Relaxed structures: P21/m HfTe3(001) on Pm-3n Nb3Te(100)

6 cells of HfTe3(001) on 5 of Nb3Te(100), with [010] along [012]; the film is strained by −0.4% and −0.5% in the plane and +0.4% along its normal. The learned potential PET-MAD placed the film on the substrate, for up to three pairs of terminations. DFT then relaxed up to 6 Å on each side of the interface, with the rest of the substrate held and the rest of the film rigid, and the same atoms of each slab alone.

The interface (24 Hf, 75 Nb and 97 Te atoms), relaxed in r2SCAN+rVV10:
196
Lattice="5.2535 10.5071 0 -10.5071 5.2535 0 0 0 44.8" pbc="T T F"
Te -2.624 2.62 7.105
Te -7.878 7.873 7.105
Te -2.624 7.873 7.105
Te 2.629 7.873 7.105
Te -2.624 13.127 7.105
Nb -9.257 5.246 7.482
Nb -4.004 5.246 7.482
Nb 1.25 5.246 7.482
Nb -6.505 5.251 7.484
Nb -1.252 5.251 7.484
Nb -6.505 10.504 7.484
Nb -4.004 10.499 7.482
Nb -1.252 10.504 7.484
Nb 1.25 10.499 7.482
Nb 4.002 10.504 7.484
Nb 0.003 2.622 8.477
Nb -5.25 7.875 8.477
Nb 0.003 7.875 8.477
Nb -5.25 13.129 8.477
Nb 0.003 13.129 8.477
Nb -2.626 1.316 9.864
Nb -2.627 3.936 9.861
Nb -7.88 6.57 9.864
Nb -2.626 6.57 9.864
Nb 2.627 6.57 9.864
Nb -7.88 9.189 9.861
Nb -2.626 9.189 9.861
Nb 2.627 9.189 9.861
Nb -2.626 11.824 9.864
Nb -2.627 14.443 9.861
Te -10.506 5.253 9.991
Te -5.252 5.253 9.991
Te 0.001 5.253 9.991
Te -5.252 10.507 9.991
Te 0.001 10.507 9.991
Nb 0 2.625 11.174
Nb -5.254 7.879 11.174
Nb 0 7.879 11.174
Nb -5.254 13.132 11.174
Nb 0 13.132 11.174
Te -2.627 2.627 12.521
Nb -9.194 5.253 12.521
Nb -6.567 5.253 12.521
Nb -3.94 5.253 12.521
Nb -1.313 5.253 12.521
Nb 1.313 5.253 12.521
Te -7.88 7.88 12.521
Te -2.627 7.88 12.521
Te 2.627 7.88 12.521
Nb -6.567 10.507 12.521
Nb -3.94 10.507 12.521
Nb -1.313 10.507 12.521
Nb 1.313 10.507 12.521
Nb 3.94 10.507 12.521
Te -2.627 13.134 12.521
Nb -0.001 2.649 13.842
Nb -5.252 7.853 13.841
Nb -0.001 7.875 13.843
Nb -5.253 13.138 13.838
Nb -5.247 2.652 13.859
Te -0.006 0.018 15.106
Nb -2.615 9.17 15.129
Te -5.253 10.495 15.107
Te 0.022 10.521 15.086
Nb -2.621 11.829 15.115
Nb -2.635 1.343 15.159
Nb -2.61 3.935 15.189
Te -5.257 5.229 15.182
Te -0.002 5.277 15.155
Nb -7.859 6.581 15.168
Nb -2.649 6.571 15.162
Nb 2.624 6.594 15.19
Nb -7.901 9.195 15.171
Nb 2.636 9.185 15.17
Nb -2.625 14.44 15.15
Nb 0.005 2.671 16.49
Nb -5.275 7.848 16.472
Nb 0.033 7.923 16.474
Nb -5.268 13.132 16.45
Nb 0.002 13.114 16.564
Nb -9.174 5.251 17.608
Nb -1.302 10.51 17.576
Nb -6.539 10.52 17.665
Nb -3.931 10.469 17.651
Nb 1.297 10.512 17.691
Nb 3.943 10.548 17.674
Te -2.66 13.136 17.71
Te -2.588 2.641 17.809
Nb -3.996 5.216 17.837
Nb -1.255 5.291 17.796
Nb 1.293 5.281 17.825
Te -2.663 7.843 17.76
Te -7.883 7.896 17.779
Nb -6.516 5.237 17.906
Te 2.67 7.888 17.888
Nb 0.101 8.171 19.148
Nb 0.024 2.946 19.196
Nb -5.213 7.733 19.15
Nb -5.204 13.162 19.178
Nb -0.35 12.79 19.305
Te -10.417 5.42 20.1
Te -5.184 10.444 20.159
Te -1.525 10.277 20.26
Te 1.55 10.424 20.461
Te 1.955 4.773 20.632
Te -0.972 6.066 20.557
Te -4.432 4.35 20.662
Te -7.113 6.157 20.709
Te -2.969 13.015 20.963
Te -1.814 2.776 21.291
Te -3.381 7.766 21.254
Te 3.748 8.092 21.493
Hf 1.124 7.547 22.085
Hf -3.307 10.337 22.648
Hf 3.707 10.815 22.686
Hf -6.511 3.405 22.825
Hf 0.074 4.163 22.755
Hf -5.252 6.629 22.852
Te -7.744 8.078 23.716
Te -0.85 8.997 23.691
Te 1.07 12.36 23.732
Te -2.513 5.408 23.833
Te -5.738 11.441 23.81
Te -4.129 15.061 23.75
Te 0.996 5.966 24.666
Te 2.613 9.221 24.701
Te -0.696 2.247 24.793
Te -4.254 8.531 24.819
Te -2.338 12.051 24.796
Te -5.933 5.012 25.016
Hf -3.322 3.658 25.953
Hf -8.576 6.285 25.953
Hf -1.571 7.161 25.953
Hf -6.825 9.787 25.953
Hf 0.18 10.663 25.953
Hf -5.074 13.29 25.953
Te 1.542 3.429 27.604
Te -3.711 6.055 27.604
Te 3.293 6.931 27.604
Te -1.96 9.558 27.604
Te 5.045 10.433 27.604
Te -0.209 13.06 27.604
Te -1.209 4.772 27.657
Te -6.463 7.399 27.657
Te 0.542 8.275 27.657
Te -4.712 10.902 27.657
Te 2.293 11.777 27.657
Te -2.961 14.404 27.657
Te -0.684 2.344 31.018
Te -5.937 4.971 31.018
Te 1.067 5.847 31.018
Te -4.186 8.473 31.018
Te 2.818 9.349 31.018
Te -2.435 11.976 31.018
Te -3.429 3.702 31.071
Te -8.682 6.329 31.071
Te -1.678 7.205 31.071
Te -6.931 9.832 31.071
Te 0.074 10.707 31.071
Te -5.18 13.334 31.071
Hf 1.434 3.47 32.721
Hf -3.82 6.097 32.721
Hf 3.185 6.973 32.721
Hf -2.068 9.6 32.721
Hf 4.936 10.475 32.721
Hf -0.317 13.102 32.721
Te -1.189 4.779 33.878
Te -6.443 7.406 33.878
Te 0.562 8.282 33.878
Te -4.691 10.909 33.878
Te 2.313 11.784 33.878
Te -2.94 14.411 33.878
Te 0.557 1.72 34.905
Te -4.696 4.346 34.905
Te 2.308 5.222 34.905
Te -2.945 7.849 34.905
Te 4.059 8.724 34.905
Te -1.194 11.351 34.905
Hf -2.065 3.03 36.071
Hf -7.319 5.657 36.071
Hf -0.314 6.533 36.071
Hf -5.568 9.159 36.071
Hf 1.437 10.035 36.071
Hf -3.816 12.662 36.071
Te -2.47 5.418 37.725
Te -7.723 8.045 37.725
Te -0.718 8.921 37.725
Te -5.972 11.547 37.725
Te 1.033 12.423 37.725
Te -4.221 15.05 37.725
Te 0.07 4.152 37.757
Te -5.183 6.779 37.757
Te 1.821 7.655 37.757
Te -3.432 10.281 37.757
Te 3.573 11.157 37.757
Te -1.681 13.784 37.757

The strained slab of P21/m HfTe3(001) alone (24 Hf and 72 Te atoms), relaxed in r2SCAN+rVV10:
96
Lattice="5.2535 10.5071 0 -10.5071 5.2535 0 0 0 30.24" pbc="T T F"
Te 0.379 1.572 6.697
Te -2.115 2.823 6.694
Te -4.875 4.199 6.697
Te 2.13 5.074 6.696
Te -7.368 5.449 6.694
Te -0.364 6.326 6.695
Te -3.123 7.701 6.696
Te 3.881 8.577 6.697
Te -5.618 8.952 6.695
Te 1.388 9.828 6.693
Te -1.372 11.203 6.697
Te -3.866 12.454 6.694
Hf 0.007 3.95 8.405
Hf -5.247 6.576 8.405
Hf 1.758 7.452 8.405
Hf -3.496 10.078 8.405
Hf 3.509 10.954 8.405
Hf -1.745 13.581 8.405
Te -2.618 5.261 9.553
Te -7.871 7.888 9.553
Te -0.867 8.763 9.553
Te -6.12 11.39 9.553
Te 0.885 12.266 9.553
Te -4.369 14.893 9.553
Te -0.869 2.198 10.576
Te -6.123 4.825 10.577
Te 0.882 5.7 10.576
Te -4.372 8.327 10.577
Te 2.633 9.203 10.576
Te -2.621 11.83 10.577
Hf -3.493 3.51 11.728
Hf -8.746 6.137 11.728
Hf -1.742 7.013 11.728
Hf -6.995 9.64 11.728
Hf 0.01 10.515 11.728
Hf -5.244 13.142 11.728
Te 1.372 3.281 13.378
Te -1.38 4.625 13.431
Te -3.882 5.907 13.378
Te 3.123 6.783 13.378
Te -6.633 7.251 13.431
Te 0.371 8.127 13.431
Te -2.131 9.41 13.378
Te 4.874 10.286 13.378
Te -4.882 10.754 13.431
Te 2.122 11.629 13.431
Te -0.379 12.912 13.378
Te -3.131 14.256 13.431
Te -0.854 2.196 16.792
Te -3.599 3.554 16.846
Te -6.108 4.823 16.792
Te 0.897 5.699 16.792
Te -8.853 6.181 16.846
Te -1.848 7.057 16.846
Te -4.357 8.325 16.792
Te 2.648 9.201 16.792
Te -7.101 9.684 16.846
Te -0.097 10.559 16.846
Te -2.605 11.828 16.792
Te -5.35 13.186 16.846
Hf 1.263 3.322 18.496
Hf -3.99 5.949 18.496
Hf 3.015 6.825 18.496
Hf -2.239 9.452 18.496
Hf 4.766 10.327 18.496
Hf -0.488 12.954 18.496
Te -1.359 4.631 19.652
Te -6.613 7.258 19.652
Te 0.392 8.134 19.652
Te -4.862 10.761 19.652
Te 2.143 11.636 19.652
Te -3.111 14.263 19.652
Te 0.387 1.572 20.679
Te -4.867 4.199 20.679
Te 2.138 5.074 20.679
Te -3.116 7.701 20.679
Te 3.889 8.576 20.679
Te -1.364 11.203 20.679
Hf -2.236 2.882 21.845
Hf -7.489 5.509 21.845
Hf -0.484 6.385 21.845
Hf -5.738 9.011 21.845
Hf 1.267 9.887 21.845
Hf -3.987 12.514 21.845
Te -0.1 4.004 23.531
Te -2.64 5.27 23.499
Te -5.354 6.631 23.531
Te 1.651 7.507 23.531
Te -7.893 7.897 23.499
Te -0.889 8.773 23.499
Te -3.602 10.134 23.531
Te 3.402 11.009 23.531
Te -6.142 11.399 23.499
Te 0.862 12.275 23.499
Te -1.851 13.636 23.531
Te -4.391 14.902 23.499

The interface (24 Hf, 75 Nb and 97 Te atoms), relaxed in r2SCAN+rVV10:
196
Lattice="5.2535 10.5071 0 -10.5071 5.2535 0 0 0 44.8" pbc="T T F"
Nb -0.018 2.623 6.808
Nb -5.271 7.877 6.808
Nb -0.018 7.877 6.808
Nb -5.271 13.13 6.808
Nb -0.018 13.13 6.808
Te -5.257 5.251 7.778
Te -0.003 5.251 7.778
Te -5.257 10.505 7.778
Te -0.003 10.505 7.778
Te 5.25 10.505 7.778
Nb -2.629 3.896 8.046
Nb -7.882 9.15 8.046
Nb -2.629 9.15 8.046
Nb 2.625 9.15 8.046
Nb -2.629 14.403 8.046
Nb -2.629 1.359 8.055
Nb -7.882 6.613 8.055
Nb -2.629 6.613 8.055
Nb 2.625 6.613 8.055
Nb -2.629 11.866 8.055
Nb -5.254 2.626 9.261
Nb -0.001 2.626 9.261
Nb -5.254 7.88 9.261
Nb 0 7.88 9.261
Nb -5.254 13.133 9.261
Nb -9.204 5.253 10.549
Nb -6.558 5.255 10.548
Nb -3.95 5.253 10.549
Nb -1.304 5.255 10.548
Nb 1.303 5.253 10.549
Nb -6.558 10.508 10.548
Nb -3.95 10.507 10.549
Nb -1.304 10.508 10.548
Nb 1.303 10.507 10.549
Nb 3.949 10.508 10.548
Te -2.627 2.628 10.634
Te -7.88 7.882 10.634
Te -2.627 7.882 10.634
Te 2.627 7.882 10.634
Te -2.627 13.135 10.634
Nb -5.253 2.627 11.9
Nb 0 2.627 11.9
Nb -5.253 7.88 11.9
Nb 0 7.88 11.9
Nb -5.253 13.134 11.9
Te 0 0 13.213
Nb -2.627 1.313 13.213
Nb -7.88 3.94 13.213
Nb -2.627 3.94 13.213
Te -5.253 5.253 13.213
Te 0 5.253 13.213
Nb -7.88 6.567 13.213
Nb -2.627 6.567 13.213
Nb 2.627 6.567 13.213
Nb -7.88 9.194 13.213
Nb -2.627 9.194 13.213
Nb 2.627 9.194 13.213
Te -5.253 10.507 13.213
Te 0 10.507 13.213
Nb -2.627 11.82 13.213
Nb -5.247 2.627 14.565
Nb 0.019 2.632 14.581
Nb -5.254 7.88 14.6
Nb -0.019 7.874 14.581
Nb -5.261 13.133 14.565
Te -2.616 2.631 15.787
Nb -9.197 5.246 15.825
Nb -3.935 5.241 15.804
Nb 1.314 5.232 15.834
Nb -6.566 5.252 15.813
Nb -1.315 5.274 15.834
Te 2.615 7.875 15.787
Nb -6.572 10.519 15.804
Nb -3.942 10.507 15.814
Nb -1.31 10.514 15.824
Nb 1.304 10.513 15.807
Nb 3.95 10.5 15.807
Te -2.627 13.133 15.768
Te -7.875 7.853 15.857
Te -2.632 7.907 15.858
Nb -0.013 2.61 17.278
Nb -5.255 7.88 17.339
Nb 0.013 7.895 17.279
Nb -0.01 13.082 17.255
Nb -5.245 13.184 17.255
Te -5.206 5.205 18.345
Nb 2.675 9.18 18.281
Te -5.302 10.554 18.345
Nb 2.578 11.83 18.28
Nb -2.651 11.854 18.296
Nb -2.603 14.411 18.297
Nb -2.605 3.876 18.4
Te 0 5.252 18.399
Nb -2.607 6.56 18.377
Nb 2.604 6.629 18.4
Nb -7.901 9.198 18.377
Te -10.49 5.28 18.458
Te -0.019 10.479 18.456
Nb -7.765 6.643 18.586
Nb -2.747 9.115 18.591
Te -3.528 2.243 20.893
Te 1.113 2.826 20.934
Te -1.111 7.675 20.936
Te 3.53 8.258 20.894
Te -7.385 4.003 21.112
Te -2.511 5.045 21.068
Te 2.512 5.457 21.068
Te -3.122 11.75 21.111
Te -6.088 6.675 21.232
Te -4.417 9.077 21.231
Te -0.3 0.389 21.604
Te 0.3 10.113 21.6
Hf -4.903 4.403 22.734
Hf -5.603 11.351 22.734
Hf -1.276 2.749 22.801
Hf 1.279 7.756 22.804
Hf -8.359 6.168 22.925
Hf -2.147 9.587 22.925
Te 0 5.25 23.911
Te -3.501 6.984 23.992
Te -7.008 8.764 23.992
Te 2.624 10.496 24.01
Te -0.868 12.292 23.976
Te -4.388 13.962 23.976
Te -3.102 3.524 24.908
Te 3.103 6.973 24.909
Te 0.395 1.815 25.03
Te -6.558 5.232 24.984
Te -0.395 8.687 25.031
Te -3.948 10.52 24.984
Hf 1.75 4.371 26.151
Hf -1.752 6.122 26.151
Hf -5.254 7.873 26.151
Hf 4.377 9.624 26.151
Hf 0.875 11.375 26.151
Hf -2.627 13.126 26.151
Te -1.982 1.257 27.802
Te -5.484 3.008 27.802
Te -8.986 4.76 27.802
Te 0.645 6.511 27.802
Te -2.857 8.262 27.802
Te -6.359 10.013 27.802
Te -0.638 4.009 27.855
Te -4.14 5.76 27.855
Te -7.643 7.511 27.855
Te 1.989 9.262 27.855
Te -1.513 11.013 27.855
Te -5.016 12.765 27.855
Te 0.436 1.732 31.216
Te -3.066 3.483 31.216
Te -6.568 5.234 31.216
Te 3.063 6.986 31.216
Te -0.439 8.737 31.216
Te -3.942 10.488 31.216
Te 1.795 4.477 31.269
Te -1.708 6.228 31.269
Te -5.21 7.979 31.269
Te 4.421 9.73 31.269
Te 0.919 11.482 31.269
Te -2.584 13.233 31.269
Hf -1.94 1.365 32.919
Hf -5.442 3.117 32.919
Hf -8.945 4.868 32.919
Hf 0.687 6.619 32.919
Hf -2.816 8.37 32.919
Hf -6.318 10.121 32.919
Te -0.631 3.988 34.076
Te -4.133 5.74 34.076
Te -7.636 7.491 34.076
Te 1.996 9.242 34.076
Te -1.506 10.993 34.076
Te -5.009 12.744 34.076
Te -0.188 0.491 35.103
Te -3.691 2.242 35.103
Te -7.193 3.993 35.103
Te 2.439 5.745 35.103
Te -1.064 7.496 35.103
Te -4.566 9.247 35.103
Hf 1.122 3.113 36.269
Hf -2.38 4.865 36.269
Hf -5.882 6.616 36.269
Hf 3.749 8.367 36.269
Hf 0.247 10.118 36.269
Hf -3.256 11.869 36.269
Te 0.008 5.269 37.923
Te -3.494 7.02 37.923
Te -6.997 8.771 37.923
Te 2.635 10.522 37.923
Te -0.867 12.274 37.923
Te -4.37 14.025 37.923
Te -1.258 2.729 37.955
Te -4.76 4.48 37.955
Te -8.263 6.231 37.955
Te 1.369 7.982 37.955
Te -2.133 9.734 37.955
Te -5.636 11.485 37.955
